Relaxed structures from a DFT study of S at the (11-21)[1-100] symmetric tilt grain boundary in hcp Ru

They can include metastable forms and reference structures, such as a clean host or a free molecule. Learned potentials proposed many of the starting structures, and made any amorphous part.

A periodic cell (Ru159S), relaxed in r2SCAN with the first 28 atoms held:
160
Lattice="9.3673 0 0 -4.6836 8.9433 0 0 0 25.8807" pbc="T T T"
Ru 2.342 2.517 0
Ru 7.025 2.517 0
Ru 0 6.989 0
Ru 4.684 6.989 0
Ru 1.033 0.376 0.723
Ru 5.717 0.376 0.723
Ru -1.309 4.848 0.723
Ru 3.375 4.848 0.723
Ru 0.158 2.822 1.337
Ru 4.842 2.822 1.337
Ru -2.184 7.294 1.337
Ru 2.5 7.294 1.337
Ru 3.35 0.806 1.944
Ru 8.034 0.806 1.944
Ru 1.008 5.278 1.944
Ru 5.692 5.278 1.944
Ru 1.333 0.806 23.937
Ru 6.017 0.806 23.937
Ru -1.008 5.278 23.937
Ru 3.675 5.278 23.937
Ru -0.158 2.822 24.543
Ru 4.526 2.822 24.543
Ru -2.5 7.294 24.543
Ru 2.184 7.294 24.543
Ru 3.65 0.376 25.157
Ru 8.334 0.376 25.157
Ru 1.309 4.848 25.157
Ru 5.992 4.848 25.157
Ru 2.497 3.233 2.604
Ru 7.182 3.231 2.604
Ru 0.156 7.703 2.605
Ru 4.839 7.704 2.604
Ru 0.97 1.21 3.244
Ru 5.652 1.209 3.247
Ru -1.37 5.68 3.246
Ru 3.312 5.68 3.245
Ru 0.19 3.666 3.883
Ru 4.87 3.665 3.882
Ru -2.154 8.137 3.884
Ru 2.53 8.138 3.881
Ru 3.311 1.638 4.535
Ru 0.965 6.106 4.538
Ru 5.65 6.108 4.535
Ru 7.991 1.642 4.556
Ru 2.526 4.089 5.188
Ru 7.205 4.087 5.187
Ru 0.181 8.544 5.187
Ru 4.869 8.552 5.184
Ru 0.971 2.051 5.821
Ru 5.65 2.054 5.823
Ru -1.371 6.524 5.833
Ru 3.311 6.523 5.83
Ru 2.524 0.023 6.468
Ru 7.202 0.015 6.458
Ru 0.175 4.489 6.463
Ru 4.866 4.498 6.459
Ru 3.311 2.468 7.132
Ru 7.993 2.452 7.088
Ru 0.97 6.935 7.102
Ru 5.655 6.939 7.1
Ru 0.182 0.43 7.744
Ru 4.862 0.425 7.738
Ru -2.163 4.914 7.743
Ru 2.533 4.912 7.752
Ru 0.996 2.867 8.346
Ru 5.636 2.867 8.377
Ru -1.38 7.332 8.412
Ru 3.313 7.35 8.399
Ru 7.205 0.825 9.034
Ru 0.193 5.325 9.049
Ru 4.89 5.331 9.036
Ru 2.539 0.852 9.052
Ru 3.336 3.32 9.702
Ru -3.697 7.806 9.683
Ru 0.987 7.798 9.676
S -1.073 3.588 10.173
Ru 0.137 1.304 10.298
Ru 4.844 1.272 10.326
Ru 2.506 5.776 10.347
Ru -2.188 5.737 10.358
Ru 1.085 3.723 11.039
Ru 5.611 3.706 10.971
Ru -1.34 8.182 10.995
Ru 3.349 8.226 10.985
Ru 7.193 1.806 11.516
Ru 2.533 1.685 11.599
Ru 0.211 6.234 11.571
Ru 4.846 6.197 11.564
Ru -3.635 8.625 12.213
Ru 3.471 4.163 12.273
Ru 1.129 8.659 12.26
Ru -1.145 4.227 12.407
Ru -0.049 1.928 12.98
Ru 4.602 1.952 12.999
Ru -2.443 6.446 13.003
Ru 2.301 6.428 12.982
Ru 5.994 4.045 13.639
Ru 1.297 4.05 13.65
Ru -1.015 8.519 13.658
Ru 3.661 8.517 13.669
Ru 6.871 1.583 14.228
Ru 2.196 1.609 14.258
Ru -0.165 6.063 14.271
Ru 4.539 6.065 14.262
Ru -1.008 3.618 14.927
Ru 3.686 3.626 14.915
Ru -3.347 8.104 14.894
Ru 1.325 8.101 14.89
Ru -2.513 5.679 15.545
Ru 2.165 5.674 15.547
Ru -0.175 1.2 15.557
Ru 4.511 1.2 15.559
Ru 1.367 3.228 16.189
Ru 6.053 3.221 16.175
Ru -0.973 7.7 16.19
Ru 3.713 7.698 16.19
Ru 2.15 0.786 16.833
Ru 6.836 0.782 16.827
Ru -0.192 5.254 16.839
Ru 4.492 5.254 16.838
Ru -0.971 2.812 17.5
Ru 3.714 2.816 17.489
Ru -3.312 7.287 17.481
Ru 1.373 7.288 17.485
Ru -0.186 0.374 18.132
Ru 4.497 0.375 18.134
Ru -2.531 4.846 18.133
Ru 2.155 4.848 18.131
Ru 1.369 2.412 18.776
Ru 6.053 2.41 18.774
Ru -0.973 6.882 18.777
Ru 3.711 6.883 18.775
Ru -0.185 4.447 19.414
Ru 4.499 4.446 19.412
Ru -2.527 8.917 19.411
Ru 2.157 8.918 19.412
Ru -3.315 6.485 20.05
Ru 1.37 6.484 20.049
Ru -0.972 2.011 20.051
Ru 3.711 2.013 20.052
Ru 2.155 4.046 20.695
Ru 6.839 4.046 20.694
Ru -0.187 8.517 20.695
Ru 4.497 8.516 20.695
Ru 1.374 1.607 21.344
Ru 6.057 1.607 21.344
Ru -0.968 6.079 21.344
Ru 3.715 6.078 21.344
Ru -0.189 3.64 21.997
Ru 4.495 3.64 21.996
Ru -2.531 8.112 21.996
Ru 2.153 8.111 21.996
Ru 3.711 1.19 22.633
Ru 8.394 1.191 22.634
Ru 1.368 5.662 22.634
Ru 6.053 5.662 22.633
Ru 2.185 3.22 23.274
Ru 6.869 3.22 23.274
Ru -0.156 7.692 23.273
Ru 4.527 7.692 23.273

A periodic cell (Ru160S), relaxed in r2SCAN with the first 28 atoms held:
161
Lattice="9.3673 0 0 -4.6836 8.9433 0 0 0 25.8807" pbc="T T T"
Ru 2.342 2.517 0
Ru 7.025 2.517 0
Ru 0 6.989 0
Ru 4.684 6.989 0
Ru 1.033 0.376 0.723
Ru 5.717 0.376 0.723
Ru -1.309 4.848 0.723
Ru 3.375 4.848 0.723
Ru 0.158 2.822 1.337
Ru 4.842 2.822 1.337
Ru -2.184 7.294 1.337
Ru 2.5 7.294 1.337
Ru 3.35 0.806 1.944
Ru 8.034 0.806 1.944
Ru 1.008 5.278 1.944
Ru 5.692 5.278 1.944
Ru 1.333 0.806 23.937
Ru 6.017 0.806 23.937
Ru -1.008 5.278 23.937
Ru 3.675 5.278 23.937
Ru -0.158 2.822 24.543
Ru 4.526 2.822 24.543
Ru -2.5 7.294 24.543
Ru 2.184 7.294 24.543
Ru 3.65 0.376 25.157
Ru 8.334 0.376 25.157
Ru 1.309 4.848 25.157
Ru 5.992 4.848 25.157
Ru 2.499 3.231 2.596
Ru 7.182 3.231 2.597
Ru 0.157 7.703 2.597
Ru 4.841 7.702 2.598
Ru 0.975 1.206 3.236
Ru 5.659 1.205 3.234
Ru -1.367 5.677 3.236
Ru 3.317 5.678 3.234
Ru 0.191 3.661 3.868
Ru 4.874 3.66 3.87
Ru -2.15 8.131 3.871
Ru 2.534 8.133 3.871
Ru 3.313 1.631 4.516
Ru 7.997 1.632 4.518
Ru 0.972 6.105 4.521
Ru 5.655 6.104 4.522
Ru 2.532 4.076 5.164
Ru 7.216 4.076 5.167
Ru 0.191 8.546 5.168
Ru 4.874 8.547 5.168
Ru 0.977 2.045 5.803
Ru 5.662 2.047 5.806
Ru -1.366 6.518 5.81
Ru 3.319 6.52 5.808
Ru 2.532 0.014 6.443
Ru 7.216 0.018 6.443
Ru 0.188 4.486 6.443
Ru 4.873 4.488 6.443
Ru 3.324 2.451 7.068
Ru 8.003 2.453 7.075
Ru 0.98 6.925 7.077
Ru 5.663 6.929 7.082
Ru 0.197 0.427 7.727
Ru 4.878 0.425 7.713
Ru -2.147 4.893 7.722
Ru 2.535 4.898 7.703
Ru 0.978 2.861 8.35
Ru 5.658 2.868 8.366
Ru -1.364 7.342 8.365
Ru 3.321 7.348 8.362
Ru 2.546 0.84 9.01
Ru 7.23 0.842 9.019
Ru 0.196 5.322 9.01
Ru 4.884 5.323 9.013
Ru 3.321 3.293 9.622
Ru -1.346 3.276 9.651
Ru -3.689 7.769 9.667
Ru 0.978 7.783 9.655
Ru 0.185 1.263 10.3
Ru 4.854 1.255 10.296
Ru -2.163 5.737 10.286
Ru 2.51 5.765 10.26
Ru 0.993 3.707 10.891
Ru 5.691 3.68 10.928
Ru -1.322 8.151 10.961
Ru 3.371 8.17 10.953
Ru 2.538 1.615 11.568
Ru 7.198 1.664 11.588
Ru 0.144 6.124 11.584
Ru 4.869 6.194 11.574
Ru 3.459 4.193 12.042
Ru -1.348 4.084 12.155
Ru -3.634 8.579 12.237
Ru 1.045 8.58 12.178
Ru 4.853 1.973 12.848
Ru 2.46 6.511 12.82
Ru 0.005 1.993 12.941
Ru -2.305 6.425 12.892
S 2.367 2.982 13.379
Ru 0.873 4.465 13.382
Ru -1.008 8.52 13.608
Ru 6.03 4.097 13.662
Ru 3.663 8.582 13.684
Ru 6.863 1.637 14.323
Ru 4.467 6.042 14.267
Ru -0.28 6.262 14.423
Ru 2.167 1.269 14.51
Ru -1.006 3.638 14.918
Ru -3.42 7.975 14.946
Ru 1.362 8.117 14.893
Ru 3.774 3.612 14.999
Ru 2.152 5.68 15.524
Ru -0.163 1.207 15.614
Ru 4.566 1.184 15.594
Ru -2.506 5.682 15.615
Ru 1.351 3.248 16.227
Ru 6.045 3.244 16.226
Ru 3.686 7.693 16.203
Ru -1.016 7.759 16.297
Ru 2.115 0.783 16.94
Ru 6.839 0.786 16.858
Ru -0.205 5.27 16.855
Ru 4.481 5.278 16.868
Ru -0.969 2.835 17.499
Ru 3.714 2.834 17.501
Ru -3.33 7.284 17.532
Ru 1.362 7.291 17.488
Ru 2.146 4.868 18.142
Ru -0.195 0.385 18.162
Ru 4.502 0.395 18.174
Ru -2.536 4.857 18.157
Ru 1.366 2.436 18.79
Ru 6.056 2.424 18.8
Ru -0.978 6.9 18.806
Ru 3.693 6.893 18.802
Ru -0.193 4.46 19.435
Ru 4.493 4.454 19.43
Ru 2.149 8.929 19.438
Ru -2.534 8.927 19.464
Ru -0.977 2.022 20.069
Ru 3.708 2.022 20.081
Ru -3.321 6.488 20.078
Ru 1.361 6.492 20.065
Ru 2.15 4.056 20.709
Ru 6.835 4.051 20.716
Ru -0.188 8.525 20.72
Ru 4.494 8.523 20.716
Ru 1.367 1.617 21.363
Ru 6.053 1.613 21.359
Ru -0.974 6.085 21.364
Ru 3.71 6.084 21.358
Ru -0.192 3.645 22.003
Ru 4.493 3.646 22.008
Ru -2.534 8.117 22.013
Ru 2.149 8.116 22.006
Ru 3.708 1.197 22.645
Ru 8.39 1.196 22.643
Ru 1.365 5.666 22.643
Ru 6.047 5.666 22.646
Ru 2.184 3.225 23.282
Ru 6.868 3.223 23.283
Ru -0.157 7.695 23.286
Ru 4.525 7.695 23.285

A slab (Ru160S, net moment 2.9 μB), relaxed in r2SCAN with the first 28 atoms held:
161
Lattice="9.3673 0 0 -4.6836 8.9433 0 0 0 37.85" pbc="T T F"
Ru 1.324 0.808 16.659
Ru 6.008 0.808 16.659
Ru -1.018 5.279 16.659
Ru 3.666 5.279 16.659
Ru -0.171 2.824 17.26
Ru 4.512 2.824 17.26
Ru -2.513 7.295 17.26
Ru 2.17 7.295 17.26
Ru 3.639 0.375 17.881
Ru 8.323 0.375 17.881
Ru 1.298 4.847 17.881
Ru 5.981 4.847 17.881
Ru 2.342 2.521 18.608
Ru 7.025 2.521 18.608
Ru 0 6.993 18.608
Ru 4.683 6.993 18.608
Ru 1.017 0.392 19.326
Ru 5.701 0.392 19.326
Ru -1.324 4.863 19.326
Ru 3.359 4.863 19.326
Ru 0.151 2.844 19.934
Ru 4.834 2.844 19.934
Ru -2.191 7.316 19.934
Ru 2.492 7.316 19.934
Ru 3.34 0.829 20.549
Ru 8.024 0.829 20.549
Ru 0.998 5.301 20.549
Ru 5.682 5.301 20.549
Ru 1.374 4.048 6.498
Ru 6.056 4.047 6.498
Ru -0.969 8.518 6.498
Ru 3.716 8.52 6.498
Ru 2.156 1.637 7.053
Ru 6.84 1.636 7.053
Ru -0.185 6.108 7.054
Ru 4.497 6.11 7.053
Ru -0.954 3.683 7.613
Ru 3.73 3.683 7.612
Ru -3.296 8.154 7.612
Ru 1.388 8.154 7.613
Ru -0.179 1.22 8.224
Ru 4.504 1.22 8.223
Ru -2.521 5.691 8.223
Ru 2.163 5.691 8.224
Ru 1.352 3.259 8.922
Ru 6.036 3.259 8.922
Ru -0.989 7.731 8.922
Ru 3.694 7.731 8.922
Ru 2.14 0.817 9.546
Ru 6.824 0.817 9.546
Ru -0.202 5.289 9.546
Ru 4.482 5.289 9.546
Ru -0.976 2.84 10.2
Ru 3.708 2.84 10.2
Ru -3.318 7.312 10.2
Ru 1.366 7.312 10.2
Ru -0.197 0.406 10.841
Ru 4.486 0.406 10.841
Ru -2.539 4.878 10.841
Ru 2.145 4.878 10.841
Ru 1.364 2.434 11.5
Ru 6.047 2.434 11.5
Ru -0.978 6.905 11.5
Ru 3.705 6.905 11.5
Ru -0.194 4.467 12.13
Ru 4.49 4.467 12.13
Ru -2.536 8.939 12.13
Ru 2.148 8.939 12.13
Ru -0.981 2.031 12.766
Ru 3.703 2.031 12.766
Ru -3.322 6.503 12.767
Ru 1.361 6.503 12.766
Ru 2.146 4.063 13.412
Ru 6.83 4.063 13.412
Ru -0.196 8.534 13.412
Ru 4.488 8.534 13.412
Ru 1.364 1.619 14.065
Ru 6.048 1.619 14.065
Ru -0.978 6.091 14.065
Ru 3.706 6.091 14.066
Ru -0.199 3.651 14.716
Ru 4.484 3.65 14.715
Ru -2.541 8.122 14.716
Ru 2.143 8.122 14.716
Ru 3.701 1.198 15.355
Ru 8.385 1.198 15.355
Ru 1.359 5.67 15.355
Ru 6.043 5.67 15.354
Ru 2.178 3.227 15.995
Ru 6.861 3.227 15.995
Ru -0.164 7.698 15.995
Ru 4.519 7.698 15.995
Ru 2.49 3.247 21.212
Ru 7.174 3.247 21.212
Ru 0.148 7.72 21.213
Ru 4.832 7.719 21.212
Ru -1.38 5.693 21.85
Ru 3.303 5.693 21.85
Ru 0.961 1.222 21.85
Ru 5.645 1.222 21.851
Ru 0.178 3.672 22.487
Ru 4.861 3.672 22.487
Ru -2.165 8.144 22.487
Ru 2.519 8.143 22.487
Ru 3.299 1.641 23.14
Ru 7.983 1.64 23.141
Ru 0.956 6.112 23.142
Ru 5.64 6.111 23.14
Ru 2.516 4.082 23.789
Ru 7.201 4.081 23.789
Ru 0.175 8.552 23.788
Ru 4.858 8.553 23.789
Ru 0.957 2.054 24.435
Ru 5.641 2.054 24.437
Ru -1.385 6.523 24.434
Ru 3.299 6.524 24.435
Ru 2.515 0.02 25.07
Ru 7.199 0.023 25.074
Ru 0.173 4.49 25.079
Ru 4.858 4.493 25.077
Ru 3.301 2.457 25.715
Ru 7.982 2.456 25.719
Ru 0.958 6.929 25.716
Ru 5.64 6.928 25.716
Ru 0.175 0.426 26.354
Ru 4.859 0.427 26.351
Ru -2.167 4.893 26.353
Ru 2.519 4.899 26.351
Ru 0.958 2.869 27.015
Ru 5.636 2.87 27.018
Ru -1.387 7.341 27.005
Ru 3.297 7.342 27.005
Ru 2.522 0.83 27.632
Ru 7.204 0.833 27.653
Ru 0.174 5.307 27.652
Ru 4.861 5.3 27.654
Ru -1.386 3.272 28.314
Ru 3.286 3.282 28.303
Ru -3.73 7.759 28.297
Ru 0.946 7.765 28.297
Ru 0.183 1.249 28.944
Ru 4.842 1.256 28.931
Ru -2.182 5.719 28.925
Ru 2.505 5.723 28.923
Ru 0.961 3.703 29.608
Ru 5.674 3.672 29.646
Ru -1.374 8.15 29.611
Ru 3.316 8.164 29.61
Ru 2.529 1.64 30.233
Ru 4.876 6.139 30.214
Ru 0.2 6.154 30.223
Ru 7.241 1.671 30.263
Ru -1.366 4.091 30.798
Ru 3.35 4.114 30.799
Ru -3.745 8.529 30.798
Ru 0.964 8.572 30.789
Ru 4.875 2.009 31.391
Ru 0.206 2.07 31.383
Ru -2.157 6.514 31.352
Ru 2.529 6.556 31.351
S 2.694 2.525 32.361

A slab (Ru160S, net moment 3.5 μB), relaxed in r2SCAN with the first 28 atoms held:
161
Lattice="9.3673 0 0 -4.6836 8.9433 0 0 0 37.85" pbc="T T F"
Ru 1.324 0.808 16.659
Ru 6.008 0.808 16.659
Ru -1.018 5.279 16.659
Ru 3.666 5.279 16.659
Ru -0.171 2.824 17.26
Ru 4.512 2.824 17.26
Ru -2.513 7.295 17.26
Ru 2.17 7.295 17.26
Ru 3.639 0.375 17.881
Ru 8.323 0.375 17.881
Ru 1.298 4.847 17.881
Ru 5.981 4.847 17.881
Ru 2.342 2.521 18.608
Ru 7.025 2.521 18.608
Ru 0 6.993 18.608
Ru 4.683 6.993 18.608
Ru 1.017 0.392 19.326
Ru 5.701 0.392 19.326
Ru -1.324 4.863 19.326
Ru 3.359 4.863 19.326
Ru 0.151 2.844 19.934
Ru 4.834 2.844 19.934
Ru -2.191 7.316 19.934
Ru 2.492 7.316 19.934
Ru 3.34 0.829 20.549
Ru 8.024 0.829 20.549
Ru 0.998 5.301 20.549
Ru 5.682 5.301 20.549
Ru 1.373 4.047 6.498
Ru 6.057 4.047 6.498
Ru -0.969 8.519 6.498
Ru 3.715 8.519 6.498
Ru 2.156 1.637 7.054
Ru 6.84 1.637 7.054
Ru -0.186 6.109 7.054
Ru 4.498 6.109 7.054
Ru -0.954 3.683 7.613
Ru 3.73 3.682 7.613
Ru -3.296 8.154 7.613
Ru 1.388 8.154 7.613
Ru -0.179 1.22 8.224
Ru 4.504 1.22 8.223
Ru -2.521 5.691 8.223
Ru 2.163 5.691 8.224
Ru 1.352 3.259 8.922
Ru 6.036 3.259 8.922
Ru -0.989 7.731 8.922
Ru 3.694 7.731 8.922
Ru 2.14 0.817 9.546
Ru 6.824 0.817 9.546
Ru -0.202 5.289 9.546
Ru 4.482 5.289 9.546
Ru -0.976 2.84 10.2
Ru 3.708 2.84 10.2
Ru -3.318 7.312 10.2
Ru 1.366 7.312 10.201
Ru -0.197 0.406 10.841
Ru 4.486 0.406 10.841
Ru -2.539 4.878 10.841
Ru 2.144 4.878 10.841
Ru 1.364 2.434 11.5
Ru 6.047 2.434 11.5
Ru -0.978 6.905 11.5
Ru 3.705 6.905 11.5
Ru -0.194 4.467 12.13
Ru 4.49 4.467 12.13
Ru -2.536 8.939 12.13
Ru 2.148 8.939 12.131
Ru -0.981 2.031 12.767
Ru 3.703 2.031 12.767
Ru -3.322 6.503 12.766
Ru 1.361 6.503 12.766
Ru 2.146 4.063 13.412
Ru 6.829 4.063 13.412
Ru -0.196 8.534 13.412
Ru 4.488 8.534 13.412
Ru 1.364 1.619 14.066
Ru 6.048 1.62 14.066
Ru -0.978 6.091 14.066
Ru 3.706 6.091 14.066
Ru -0.199 3.651 14.716
Ru 4.484 3.651 14.716
Ru -2.541 8.122 14.716
Ru 2.142 8.122 14.716
Ru 3.701 1.198 15.355
Ru 8.385 1.198 15.355
Ru 1.359 5.67 15.355
Ru 6.043 5.67 15.355
Ru 2.177 3.227 15.995
Ru 6.861 3.227 15.996
Ru -0.164 7.698 15.995
Ru 4.519 7.698 15.995
Ru 2.49 3.247 21.212
Ru 7.174 3.248 21.212
Ru 0.148 7.719 21.213
Ru 4.833 7.719 21.213
Ru 5.646 1.222 21.85
Ru -1.38 5.693 21.849
Ru 3.303 5.693 21.85
Ru 0.962 1.221 21.852
Ru 0.177 3.672 22.486
Ru 4.862 3.673 22.488
Ru -2.164 8.145 22.489
Ru 2.519 8.144 22.487
Ru 3.299 1.64 23.142
Ru 7.982 1.641 23.142
Ru 0.957 6.112 23.141
Ru 5.64 6.112 23.145
Ru 2.519 4.079 23.789
Ru 7.201 4.081 23.788
Ru 0.175 8.555 23.789
Ru 4.858 8.553 23.791
Ru 0.958 2.052 24.434
Ru 5.642 2.052 24.436
Ru -1.382 6.524 24.434
Ru 3.3 6.525 24.431
Ru 2.514 0.021 25.077
Ru 7.199 0.019 25.077
Ru 0.175 4.492 25.075
Ru 4.856 4.489 25.075
Ru 3.3 2.454 25.721
Ru 7.984 2.456 25.715
Ru 0.959 6.928 25.713
Ru 5.643 6.926 25.71
Ru 2.517 4.896 26.348
Ru 0.178 0.426 26.354
Ru 4.862 0.425 26.355
Ru -2.165 4.895 26.35
Ru 0.954 2.868 27.009
Ru 5.642 2.867 27.012
Ru -1.388 7.347 27.01
Ru 3.3 7.345 27.008
Ru 0.178 5.302 27.642
Ru 4.865 5.304 27.646
Ru 2.517 0.833 27.669
Ru 7.204 0.829 27.655
Ru -1.385 3.275 28.301
Ru 3.296 3.287 28.3
Ru 0.947 7.749 28.304
Ru -3.725 7.753 28.298
Ru 0.171 1.237 28.947
Ru 4.842 1.254 28.932
Ru -2.182 5.714 28.925
Ru 2.51 5.72 28.917
Ru 0.987 3.672 29.58
Ru 5.66 3.671 29.621
Ru -1.36 8.132 29.599
Ru 3.309 8.153 29.609
Ru 7.222 1.67 30.242
Ru 0.201 6.129 30.226
Ru 4.887 6.139 30.22
Ru 2.527 1.661 30.318
Ru -1.394 4.093 30.796
Ru 3.309 4.138 30.791
Ru -3.762 8.509 30.843
Ru 0.957 8.552 30.789
Ru 4.901 2.026 31.373
Ru 0.166 2.15 31.363
Ru -2.13 6.499 31.363
Ru 2.537 6.531 31.357
S 1.814 0.949 32.455

A slab (Ru159S, net moment 5.5 μB), relaxed in r2SCAN with the first 28 atoms held:
160
Lattice="9.3673 0 0 -4.6836 8.9433 0 0 0 37.85" pbc="T T F"
Ru 1.324 0.808 16.659
Ru 6.008 0.808 16.659
Ru -1.018 5.279 16.659
Ru 3.666 5.279 16.659
Ru -0.171 2.824 17.26
Ru 4.512 2.824 17.26
Ru -2.513 7.295 17.26
Ru 2.17 7.295 17.26
Ru 3.639 0.375 17.881
Ru 8.323 0.375 17.881
Ru 1.298 4.847 17.881
Ru 5.981 4.847 17.881
Ru 2.342 2.521 18.608
Ru 7.025 2.521 18.608
Ru 0 6.993 18.608
Ru 4.683 6.993 18.608
Ru 1.017 0.392 19.326
Ru 5.701 0.392 19.326
Ru -1.324 4.863 19.326
Ru 3.359 4.863 19.326
Ru 0.151 2.844 19.934
Ru 4.834 2.844 19.934
Ru -2.191 7.316 19.934
Ru 2.492 7.316 19.934
Ru 3.34 0.829 20.549
Ru 8.024 0.829 20.549
Ru 0.998 5.301 20.549
Ru 5.682 5.301 20.549
Ru 1.373 4.048 6.498
Ru 6.056 4.047 6.498
Ru -0.969 8.519 6.498
Ru 3.716 8.52 6.498
Ru 2.156 1.637 7.054
Ru 6.84 1.637 7.053
Ru -0.186 6.108 7.054
Ru 4.497 6.109 7.054
Ru -0.954 3.683 7.613
Ru 3.73 3.683 7.613
Ru -3.296 8.154 7.612
Ru 1.388 8.154 7.613
Ru -0.179 1.22 8.224
Ru 4.504 1.22 8.223
Ru -2.521 5.691 8.223
Ru 2.163 5.692 8.224
Ru 1.352 3.259 8.922
Ru 6.036 3.259 8.922
Ru -0.989 7.731 8.922
Ru 3.694 7.731 8.922
Ru 2.14 0.817 9.546
Ru 6.824 0.817 9.546
Ru -0.201 5.289 9.546
Ru 4.482 5.289 9.546
Ru -0.976 2.84 10.2
Ru 3.708 2.84 10.201
Ru -3.318 7.312 10.201
Ru 1.366 7.312 10.201
Ru -0.197 0.406 10.841
Ru 4.486 0.407 10.841
Ru -2.539 4.878 10.841
Ru 2.145 4.878 10.841
Ru 1.364 2.434 11.5
Ru 6.047 2.434 11.5
Ru -0.978 6.905 11.5
Ru 3.705 6.905 11.5
Ru -0.194 4.467 12.131
Ru 4.49 4.467 12.13
Ru -2.536 8.939 12.13
Ru 2.148 8.939 12.13
Ru -0.981 2.031 12.767
Ru 3.703 2.031 12.766
Ru -3.322 6.503 12.766
Ru 1.361 6.503 12.767
Ru 2.146 4.063 13.412
Ru 6.83 4.063 13.412
Ru -0.196 8.534 13.412
Ru 4.488 8.534 13.412
Ru 1.364 1.619 14.065
Ru 6.048 1.62 14.066
Ru -0.978 6.091 14.066
Ru 3.706 6.091 14.066
Ru -0.199 3.651 14.716
Ru 4.484 3.651 14.716
Ru -2.541 8.122 14.716
Ru 2.142 8.122 14.716
Ru 3.701 1.198 15.355
Ru 8.385 1.198 15.355
Ru 1.359 5.669 15.355
Ru 6.043 5.67 15.355
Ru 2.177 3.226 15.995
Ru 6.861 3.226 15.995
Ru -0.164 7.698 15.995
Ru 4.52 7.698 15.996
Ru 2.491 3.248 21.212
Ru 7.175 3.248 21.212
Ru 0.147 7.719 21.211
Ru 4.833 7.72 21.212
Ru -1.381 5.694 21.848
Ru 3.303 5.694 21.85
Ru 0.962 1.221 21.851
Ru 5.647 1.222 21.851
Ru 0.177 3.672 22.485
Ru 4.862 3.673 22.488
Ru -2.163 8.146 22.49
Ru 2.521 8.146 22.49
Ru 3.3 1.639 23.144
Ru 7.983 1.642 23.142
Ru 0.958 6.114 23.141
Ru 5.642 6.114 23.144
Ru 2.52 4.08 23.787
Ru 7.202 4.082 23.788
Ru 0.176 8.558 23.791
Ru 4.858 8.553 23.794
Ru 0.96 2.054 24.433
Ru 5.641 2.051 24.44
Ru -1.379 6.527 24.435
Ru 3.302 6.524 24.433
Ru 2.513 0.019 25.073
Ru 7.203 0.019 25.078
Ru 0.175 4.494 25.072
Ru 4.859 4.491 25.076
Ru 3.301 2.454 25.716
Ru 7.985 2.453 25.712
Ru 0.96 6.936 25.709
Ru 5.644 6.928 25.711
Ru -2.164 4.896 26.348
Ru 2.516 4.894 26.348
Ru 0.179 0.429 26.35
Ru 4.866 0.432 26.38
Ru 0.953 2.872 27.007
Ru 5.648 2.872 27.02
Ru -1.386 7.348 27.006
Ru 3.305 7.335 27.012
Ru 0.184 5.309 27.638
Ru 2.518 0.832 27.662
Ru 7.208 0.836 27.666
Ru 4.868 5.304 27.654
Ru -1.374 3.286 28.284
Ru 3.301 3.265 28.29
Ru -3.729 7.757 28.306
Ru 0.953 7.757 28.315
Ru 4.839 1.256 28.945
Ru -2.186 5.719 28.921
Ru 2.519 5.7 28.923
Ru 0.162 1.248 28.975
Ru 0.976 3.687 29.571
Ru 5.648 3.678 29.626
Ru -1.359 8.139 29.588
Ru 3.313 8.139 29.607
Ru 2.504 1.662 30.237
Ru 7.242 1.68 30.189
Ru 0.204 6.123 30.224
Ru 4.888 6.13 30.225
Ru 3.32 4.128 30.739
Ru -1.399 4.101 30.776
Ru -3.757 8.504 30.848
Ru 0.96 8.547 30.768
Ru 0.178 2.163 31.364
Ru -2.116 6.503 31.365
Ru 2.531 6.514 31.359
S 1.859 0.973 32.411
